Relaxed crystal structures

BiBr3 (R-3), relaxed in r2SCAN+rVV10:
{"group": "R-3", "cell": {"a": 7.138, "c": 19.159}, "sites": [["Bi", "6c", 0, 0, 0.1665], ["Br", "18f", 0.0086, 0.336, 0.9197]]}

BiF3 (R-3), relaxed in r2SCAN+rVV10:
{"group": "R-3", "cell": {"a": 6.097, "c": 10.991}, "sites": [["Bi", "6c", 0, 0, 0.2249], ["F", "18f", 0.2569, 0.9713, 0.0954]]}

BiCl3 (R-3), relaxed in r2SCAN+rVV10:
{"group": "R-3", "cell": {"a": 6.932, "c": 17.831}, "sites": [["Bi", "6c", 0, 0, 0.1664], ["Cl", "18f", 0.339, 1.0181, 0.0809]]}

LaF3 (R-3c), relaxed in r2SCAN+rVV10:
{"group": "R-3c", "cell": {"a": 6.433, "c": 9.238}, "sites": [["La", "6a", 0, 0, 0.25], ["F", "18e", 0.3675, 0, 0.25]]}

YF3 (R-3c), relaxed in r2SCAN+rVV10:
{"group": "R-3c", "cell": {"a": 5.942, "c": 9.317}, "sites": [["Y", "6a", 0, 0, 0.25], ["F", "18e", 0.3686, 0, 0.25]]}

IrBr3 (R-3), relaxed in r2SCAN+rVV10:
{"group": "R-3", "cell": {"a": 6.357, "c": 17.908}, "sites": [["Ir", "6c", 0, 0, 0.1662], ["Br", "18f", 0.0167, 0.335, 0.9109]]}
